Relaxed structures: P-3m1 Sc2C(01-11) on F-43m AlP(110)

5 cells of Sc2C(01-11) on 5 of AlP(110), with [1-213] along [1-1-2]; the film is strained by +2.2% and −1.9% in the plane and −0.1% along its normal. The learned potential PET-MAD placed the film on the substrate, for up to three pairs of terminations. DFT then relaxed up to 6 Å on each side of the interface, with the rest of the substrate held and the rest of the film rigid, and the same atoms of each slab alone.

The interface (50 Al, 25 C, 50 P and 50 Sc atoms), relaxed in r2SCAN+rVV10:
175
Lattice="3.8633 5.4636 0 -11.59 10.9272 0 0 0 43.2" pbc="T T F"
P -0.005 1.223 6.687
P -3.868 6.686 6.687
P -0.005 6.686 6.687
P -7.732 12.15 6.687
P -3.868 12.15 6.687
Al -1.936 2.326 7.295
Al -5.799 7.79 7.295
Al -1.936 7.79 7.295
Al -9.663 13.253 7.295
Al -5.799 13.253 7.295
Al -0.001 0.003 8.71
Al -3.864 5.466 8.71
Al -0.001 5.466 8.71
Al -7.728 10.93 8.71
Al -3.864 10.93 8.71
P -1.934 4.099 8.804
P 1.93 4.099 8.804
P -9.66 9.562 8.804
P -5.797 9.562 8.804
P -1.934 9.562 8.804
P 0 1.342 10.703
Al -1.93 2.717 10.742
P -3.863 6.806 10.703
P 0 6.806 10.703
Al -5.794 8.181 10.742
Al -1.93 8.181 10.742
P -7.727 12.269 10.703
P -3.863 12.269 10.703
Al -9.657 13.644 10.742
Al -5.794 13.644 10.742
Al 0 0 12.649
P -1.932 4.098 12.649
P 1.932 4.098 12.649
Al -3.863 5.464 12.649
Al 0 5.464 12.649
P -9.658 9.561 12.649
P -5.795 9.561 12.649
P -1.932 9.561 12.649
Al -7.727 10.927 12.649
Al -3.863 10.927 12.649
P 0 1.366 14.581
Al -1.932 2.732 14.581
Al 1.932 2.732 14.581
P -3.863 6.83 14.581
P 0 6.83 14.581
Al -5.795 8.195 14.581
Al -1.932 8.195 14.581
P -7.727 12.293 14.581
P -3.863 12.293 14.581
Al -5.795 13.659 14.581
Al 0 0 16.513
P -1.932 4.098 16.513
P 1.932 4.098 16.513
Al -3.863 5.464 16.513
Al 0 5.464 16.513
P -9.658 9.561 16.513
P -5.795 9.561 16.513
P -1.932 9.561 16.513
Al -7.727 10.927 16.513
Al -3.863 10.927 16.513
P 0 1.366 18.444
Al -1.932 2.732 18.444
Al 1.932 2.732 18.444
P -3.863 6.83 18.444
P 0 6.83 18.444
Al -5.795 8.195 18.444
Al -1.932 8.195 18.444
P -7.727 12.293 18.444
P -3.863 12.293 18.444
Al -5.795 13.659 18.444
P -9.589 9.612 20.303
Al -11.553 10.916 20.341
P -2.009 4.076 20.352
P 1.943 4.125 20.359
Al -0.044 5.403 20.375
Al -3.921 5.455 20.398
P -1.959 9.513 20.427
P -5.754 9.6 20.387
Al -7.677 10.982 20.392
Al -3.834 10.976 20.426
Al -2.034 2.541 22.145
P 0.027 1.442 22.164
P -7.648 12.447 22.247
Al 1.974 2.822 22.326
Al -1.926 8.022 22.294
Al -5.751 13.804 22.252
P -0.054 6.583 22.423
P -3.923 6.752 22.422
Al -5.717 8.333 22.373
P -3.791 12.412 22.398
P -9.597 9.999 23.913
P -1.992 3.639 24.146
Al 0.021 0.354 24.229
Al -3.801 5.237 24.307
P -1.928 9.229 24.296
P -5.733 9.809 24.281
Al -3.571 10.999 24.315
P 2.077 3.98 24.419
Al -0.117 5.029 24.376
Al -7.656 11.405 24.352
Sc -7.963 8.427 25.179
Sc -4.886 7.816 25.845
C -3.148 12.063 25.971
C -3.688 6.008 26.168
Sc -1.626 7.072 26.164
C -0.344 5.282 26.371
Sc 2.037 5.876 26.439
Sc -7.902 13.672 26.437
Sc 0.343 2.953 26.528
Sc -9.733 10.57 26.469
Sc -2.534 4.052 26.626
Sc -1.882 10.359 26.625
Sc -5.417 11.545 26.61
C -5.715 13.733 26.594
C -7.743 16.106 27.622
Sc -6.982 7.218 28.273
Sc -3.74 6.246 28.506
Sc -0.53 5.183 28.588
C -8.111 12.911 28.72
Sc -6.034 13.837 28.726
C 0.412 3.142 28.802
C -1.943 10.776 28.818
C -5.077 11.705 28.832
Sc 2.531 4.006 28.921
C -2.642 4.29 28.86
Sc -1.651 2.252 29.087
Sc -0.856 8.764 29.104
Sc -3.984 9.773 29.087
Sc -7.15 10.883 29.131
Sc -10.256 12.025 29.063
Sc 0.452 3.241 31.092
Sc -2.639 4.334 31.092
Sc -5.73 5.427 31.092
Sc -4.957 11.983 31.092
Sc -8.048 13.076 31.092
C -1.621 2.334 31.377
C -0.849 8.89 31.377
C -3.939 9.983 31.377
C -7.03 11.075 31.377
C -10.121 12.168 31.377
Sc 3.263 5.796 31.663
Sc 0.172 6.889 31.663
Sc -2.919 7.981 31.663
Sc -6.009 9.074 31.663
Sc -9.1 10.167 31.663
Sc -1.555 2.454 33.673
Sc -0.782 9.011 33.673
Sc -3.873 10.103 33.673
Sc -6.964 11.196 33.673
Sc -10.054 12.289 33.673
C 3.341 5.908 33.904
C 0.251 7 33.904
C -2.84 8.093 33.904
C -5.931 9.186 33.904
C -9.021 10.279 33.904
Sc 1.28 4.966 34.068
Sc -1.811 6.059 34.068
Sc -4.902 7.151 34.068
Sc -7.992 8.244 34.068
Sc -7.22 14.8 34.068
Sc 3.358 5.925 36.159
Sc 0.267 7.017 36.159
Sc -2.823 8.11 36.159
Sc -5.914 9.203 36.159
Sc -9.005 10.296 36.159
C 1.292 5.006 36.305
C -1.799 6.099 36.305
C -4.889 7.192 36.305
C -7.98 8.284 36.305
C -7.207 14.841 36.305
Sc -0.727 4.219 36.563
Sc -3.817 5.312 36.563
Sc -3.045 11.868 36.563
Sc -6.135 12.961 36.563
Sc -9.226 14.053 36.563

The strained slab of P-3m1 Sc2C(01-11) alone (25 C and 50 Sc atoms), relaxed in r2SCAN+rVV10:
75
Lattice="3.8633 5.4636 0 -11.59 10.9272 0 0 0 24" pbc="T T F"
Sc 1.338 5.915 6.853
Sc -1.753 7.008 6.854
Sc -4.844 8.099 6.85
Sc -7.934 9.193 6.853
Sc -7.162 15.749 6.852
C 2.406 4.017 7.075
C -0.684 5.11 7.075
C -3.776 6.202 7.075
C -6.866 7.294 7.074
C -6.093 13.851 7.075
Sc 0.343 3.08 7.209
Sc -2.748 4.172 7.209
Sc -1.975 10.727 7.209
Sc -5.066 11.821 7.209
Sc -8.157 12.914 7.209
Sc 2.437 4.042 9.302
Sc -0.654 5.135 9.303
Sc -3.745 6.228 9.302
Sc -6.835 7.32 9.302
Sc -6.063 13.877 9.302
C 0.379 3.122 9.467
C -2.712 4.215 9.467
C -1.939 10.771 9.467
C -5.029 11.864 9.467
C -8.12 12.956 9.467
Sc -1.682 2.197 9.706
Sc -0.909 8.753 9.706
Sc -4 9.846 9.706
Sc -7.09 10.938 9.706
Sc -10.181 12.031 9.706
Sc 0.44 3.234 11.721
Sc -2.651 4.326 11.721
Sc -5.742 5.419 11.721
Sc -4.969 11.976 11.721
Sc -8.06 13.068 11.721
C -1.633 2.326 12.007
C -0.861 8.882 12.007
C -3.951 9.975 12.007
C -7.042 11.068 12.007
C -10.133 12.16 12.007
Sc 3.251 5.788 12.292
Sc 0.16 6.881 12.292
Sc -2.931 7.974 12.292
Sc -6.021 9.066 12.292
Sc -9.112 10.159 12.292
Sc -1.567 2.447 14.302
Sc -0.794 9.003 14.302
Sc -3.885 10.096 14.302
Sc -6.976 11.188 14.302
Sc -10.066 12.281 14.302
C 3.329 5.9 14.533
C 0.239 6.993 14.533
C -2.852 8.085 14.533
C -5.943 9.178 14.533
C -9.033 10.271 14.533
Sc 1.268 4.958 14.697
Sc -1.823 6.051 14.697
Sc -4.913 7.144 14.697
Sc -8.004 8.236 14.697
Sc -7.231 14.793 14.697
Sc 3.346 5.917 16.788
Sc 0.256 7.01 16.788
Sc -2.835 8.102 16.788
Sc -5.926 9.195 16.788
Sc -9.017 10.288 16.788
C 1.28 4.998 16.934
C -1.811 6.091 16.934
C -4.901 7.184 16.934
C -7.992 8.277 16.934
C -7.219 14.833 16.934
Sc -0.739 4.211 17.192
Sc -3.829 5.304 17.192
Sc -3.057 11.86 17.192
Sc -6.147 12.953 17.192
Sc -9.238 14.046 17.192
